Relaxed point defects in TaHf2NbC4 (R-3m)

Each is one defect in a periodic cell, named by the atoms that it adds and removes. Nearby atoms may have rearranged, and its site needn't be the most stable one. Unless it was free, the lattice is the bulk crystal's, which may come from another functional.

Cu in place of one Hf atom (C36CuHf17Nb9Ta9), relaxed in PBEsol:
72
Lattice="1.5964 0.9217 10.4577 -11.1751 -0.9217 -10.4577 -17.5608 -10.1388 -20.9154" pbc="T T T"
C -23.942 -10.144 -24.859
C -22.342 -9.219 -22.165
Ta -19.153 -7.36 -20.886
C -20.749 -8.29 -19.649
C -17.556 -8.291 -19.649
Hf -22.345 -9.22 -18.307
Hf -19.154 -9.217 -18.29
Hf -15.965 -9.218 -18.292
Hf -17.555 -6.449 -18.271
C -15.959 -7.373 -16.953
C -19.154 -7.372 -16.948
Nb -20.756 -8.294 -15.693
Nb -17.559 -8.295 -15.672
Nb -14.363 -8.292 -15.695
Nb -15.958 -5.527 -15.668
C -19.188 -9.196 -14.444
C -15.923 -9.193 -14.445
C -17.556 -6.456 -14.4
C -14.37 -6.446 -14.402
Hf -19.134 -7.401 -13.062
Hf -15.981 -7.401 -13.063
Hf -12.768 -7.372 -13.073
Hf -14.349 -4.573 -13.061
C -17.558 -8.272 -11.657
C -14.37 -8.297 -11.709
C -15.956 -5.531 -11.704
C -12.77 -5.522 -11.707
Ta -14.369 -6.448 -10.455
Ta -11.165 -6.446 -10.458
Ta -12.767 -3.652 -10.481
Ta -9.565 -3.69 -10.428
C -12.768 -7.372 -9.203
C -14.367 -4.608 -9.19
C -11.168 -4.607 -9.192
C -7.978 -4.606 -9.181
C -9.572 -1.842 -9.191
Hf -12.772 -5.524 -7.85
Hf -9.575 -5.528 -7.828
Hf -11.173 -2.762 -7.833
Hf -7.977 -2.762 -7.814
C -11.176 -6.452 -6.488
C -12.77 -3.686 -6.495
C -9.576 -3.685 -6.49
C -6.382 -3.685 -6.482
C -7.979 -0.918 -6.495
Nb -11.175 -4.611 -5.235
Nb -7.983 -4.609 -5.202
Nb -9.578 -1.842 -5.214
Nb -6.38 -1.84 -5.211
C -11.172 -2.802 -3.986
C -9.568 -5.524 -3.943
C -7.983 -2.759 -3.942
C -4.78 -2.76 -3.941
Hf -9.59 -3.653 -2.604
Hf -6.382 -3.685 -2.606
Hf -8.014 -0.922 -2.605
Hf -4.749 -0.923 -2.604
C -7.984 -4.61 -1.247
C -9.557 -1.852 -1.2
C -3.211 -1.854 -1.199
C -6.382 -1.836 -1.246
Ta -4.794 -2.768 0.032
Ta -6.383 -0.003 0.003
Ta -3.161 -0.013 -0.023
Ta -0.025 -0.014 -0.021
C -4.788 -0.922 1.268
C -1.592 -0.919 1.268
Hf -3.189 -1.841 2.624
C -3.191 0.001 3.963
C 0.003 0.002 3.962
Nb -1.592 -0.919 5.239
Cu 0.009 0.005 7.265

Cu in place of one Ta atom (C36CuHf18Nb9Ta8), relaxed in PBEsol:
72
Lattice="1.5964 0.9217 10.4577 -11.1751 -0.9217 -10.4577 -17.5608 -10.1388 -20.9154" pbc="T T T"
C -23.949 -10.143 -24.872
C -22.353 -9.213 -22.173
Ta -19.144 -7.419 -20.922
Cu -26.76 -9.92 -20.806
C -20.754 -8.298 -19.664
C -17.564 -8.23 -19.633
Hf -22.348 -9.219 -18.303
Hf -19.145 -9.23 -18.331
Hf -15.972 -9.222 -18.311
Hf -17.559 -6.446 -18.276
C -19.162 -7.379 -16.962
C -15.964 -7.377 -16.954
Nb -20.752 -8.302 -15.706
Nb -17.558 -8.309 -15.682
Nb -14.381 -8.303 -15.676
Nb -15.961 -5.536 -15.665
C -19.157 -9.22 -14.417
C -15.966 -9.218 -14.399
C -17.56 -6.452 -14.413
C -14.373 -6.452 -14.415
Hf -19.173 -7.37 -13.103
Hf -12.765 -7.37 -13.1
Hf -14.368 -4.607 -13.071
Hf -15.97 -7.392 -13.046
C -14.3 -8.256 -11.752
C -17.626 -8.267 -11.73
C -15.965 -5.535 -11.708
C -12.769 -5.534 -11.715
Ta -14.381 -6.469 -10.462
Ta -11.175 -6.452 -10.481
Ta -9.612 -3.653 -10.464
Ta -12.754 -3.643 -10.457
C -12.77 -7.373 -9.206
C -14.374 -4.607 -9.2
C -11.178 -4.607 -9.207
C -7.98 -4.607 -9.204
C -9.524 -1.879 -9.176
Hf -9.576 -5.529 -7.857
Hf -11.18 -2.748 -7.873
Hf -12.772 -5.528 -7.845
Hf -7.976 -2.766 -7.818
C -11.176 -6.452 -6.506
C -12.773 -3.687 -6.502
C -9.586 -3.689 -6.505
C -6.391 -3.69 -6.495
C -7.985 -0.919 -6.497
Nb -11.18 -4.604 -5.249
Nb -7.982 -4.608 -5.233
Nb -9.589 -1.834 -5.224
Nb -6.389 -1.838 -5.208
C -9.584 -5.533 -3.967
C -11.178 -2.764 -3.959
C -7.982 -2.765 -3.956
C -4.793 -2.767 -3.952
Hf -9.583 -3.703 -2.645
Hf -6.391 -3.69 -2.604
Hf -8.001 -0.917 -2.588
Hf -4.788 -0.922 -2.614
C -7.988 -4.612 -1.258
C -9.587 -1.914 -1.273
C -6.39 -1.842 -1.25
C -3.196 -1.846 -1.253
Ta -4.791 -2.766 0.024
Ta -6.407 -0.002 -0.004
Ta -3.147 -0.007 0.001
C -1.666 -0.962 1.27
C -4.791 -0.928 1.258
Hf -3.209 -1.853 2.647
C -0.001 -0.001 3.944
C -3.194 -0.001 3.956
Nb -1.587 -0.917 5.222
Hf 0.011 0.007 7.872

Cu in place of one Nb atom (C36CuHf18Nb8Ta9), relaxed in PBEsol:
72
Lattice="1.5964 0.9217 10.4577 -11.1751 -0.9217 -10.4577 -17.5608 -10.1388 -20.9154" pbc="T T T"
C -23.947 -10.142 -24.877
C -22.354 -9.222 -22.175
Ta -19.155 -7.379 -20.896
C -20.754 -8.296 -19.658
C -17.565 -8.295 -19.659
Hf -22.366 -9.213 -18.32
Hf -19.164 -9.234 -18.266
Hf -15.959 -9.214 -18.317
Hf -17.562 -6.451 -18.288
C -19.158 -7.378 -16.954
C -15.963 -7.377 -16.959
Nb -20.745 -8.337 -15.693
Nb -17.575 -8.31 -15.691
Nb -14.367 -8.295 -15.707
Nb -15.948 -5.489 -15.686
C -19.158 -9.161 -14.394
C -15.963 -9.216 -14.419
C -17.567 -6.451 -14.414
C -14.371 -6.451 -14.419
Hf -19.156 -7.369 -13.059
Hf -15.963 -7.37 -13.087
Hf -12.77 -7.373 -13.098
Hf -14.374 -4.593 -13.111
C -17.56 -8.299 -11.71
C -14.37 -8.296 -11.719
C -15.967 -5.531 -11.716
C -12.778 -5.531 -11.718
Ta -11.175 -6.452 -10.461
Ta -14.372 -6.448 -10.476
Ta -12.781 -3.679 -10.452
Ta -9.582 -3.683 -10.439
C -12.777 -7.377 -9.21
C -14.37 -4.608 -9.204
C -11.176 -4.608 -9.2
C -7.985 -4.61 -9.196
C -9.581 -1.847 -9.201
Hf -12.776 -5.546 -7.863
Hf -9.583 -5.533 -7.819
Hf -11.193 -2.763 -7.809
Hf -7.982 -2.766 -7.83
C -11.181 -6.455 -6.504
C -12.78 -3.749 -6.512
C -9.582 -3.685 -6.496
C -6.39 -3.689 -6.497
C -7.985 -0.919 -6.502
Nb -11.207 -4.58 -5.235
Nb -7.984 -4.61 -5.209
Nb -9.598 -1.848 -5.233
Nb -6.342 -1.849 -5.228
Cu -12.383 -1.62 -5.117
C -9.576 -5.529 -3.959
C -7.984 -2.771 -3.956
C -11.127 -2.794 -3.936
C -4.852 -2.801 -3.947
Hf -4.778 -0.935 -2.653
Hf -9.574 -3.688 -2.601
Hf -6.402 -3.696 -2.592
Hf -7.979 -0.923 -2.629
C -7.986 -4.611 -1.251
C -9.582 -1.841 -1.252
C -6.388 -1.845 -1.258
C -3.194 -1.844 -1.265
Ta -4.781 -2.76 -0.005
Ta -6.384 -0.005 -0.018
Ta -3.191 -0.012 0.005
Ta -0.011 -0.007 0.008
C -4.79 -0.924 1.254
C -1.597 -0.922 1.268
Hf -3.183 -1.838 2.652
C -3.251 0.024 3.945
C 0.059 0.034 3.924
Hf -0.006 -0.004 7.826

Cu in place of one C atom (C35CuHf18Nb9Ta9), relaxed in PBEsol:
72
Lattice="1.5964 0.9217 10.4577 -11.1751 -0.9217 -10.4577 -17.5608 -10.1388 -20.9154" pbc="T T T"
C -23.947 -10.134 -24.874
C -22.353 -9.215 -22.177
C -20.767 -8.287 -19.674
C -17.561 -8.288 -19.669
Hf -19.254 -9.162 -18.399
Hf -15.868 -9.161 -18.397
Hf -22.35 -9.224 -18.285
Hf -17.56 -6.465 -18.292
C -19.159 -7.37 -16.962
C -15.964 -7.369 -16.963
Nb -20.726 -8.312 -15.693
Nb -14.397 -8.312 -15.694
Nb -15.945 -5.541 -15.701
Nb -17.561 -8.12 -15.595
C -19.165 -9.212 -14.411
C -15.956 -9.212 -14.409
C -14.364 -6.455 -14.416
C -17.562 -6.436 -14.384
Hf -19.169 -7.375 -13.058
Hf -15.952 -7.376 -13.061
Hf -12.772 -7.374 -13.092
Hf -14.36 -4.617 -13.057
C -17.562 -8.295 -11.715
C -14.365 -8.293 -11.72
C -15.963 -5.529 -11.711
C -12.771 -5.534 -11.719
Ta -11.178 -6.454 -10.456
Ta -17.547 -6.445 -10.467
Ta -14.379 -6.446 -10.471
Ta -12.786 -3.676 -10.473
C -12.757 -7.365 -9.214
C -14.372 -4.605 -9.21
C -11.175 -4.624 -9.217
C -7.978 -4.606 -9.213
C -9.572 -1.847 -9.211
Hf -11.176 -2.877 -7.941
Hf -12.777 -5.527 -7.827
Hf -9.573 -5.527 -7.828
Hf -7.993 -2.758 -7.834
C -11.173 -6.451 -6.493
C -12.776 -3.69 -6.505
C -9.576 -3.69 -6.504
C -6.387 -3.688 -6.502
C -7.979 -0.924 -6.505
Nb -11.175 -4.576 -5.235
Nb -7.996 -4.616 -5.238
Nb -6.386 -1.822 -5.243
Nb -9.427 -1.931 -5.137
C -9.581 -5.532 -3.951
C -11.174 -2.775 -3.953
C -7.969 -2.774 -3.927
C -4.802 -2.773 -3.93
Hf -9.586 -3.696 -2.6
Hf -6.384 -3.686 -2.611
Hf -7.978 -0.909 -2.603
Hf -4.793 -0.911 -2.6
C -7.984 -4.609 -1.253
C -9.579 -1.845 -1.257
C -6.385 -1.843 -1.253
C -3.195 -1.845 -1.258
Ta -7.969 -2.757 -0.009
Ta -4.788 -2.764 0.011
Ta -6.386 -0.012 -0.013
Ta -3.191 -0.018 -0.015
Ta -0.002 -0.001 0.019
C -4.788 -0.927 1.247
C -1.603 -0.926 1.243
Hf -3.183 -1.838 2.624
C -3.197 -0.002 3.953
Cu -0.001 0 4.01
Nb -1.75 -1.01 5.319
Hf 0.002 0.001 7.798
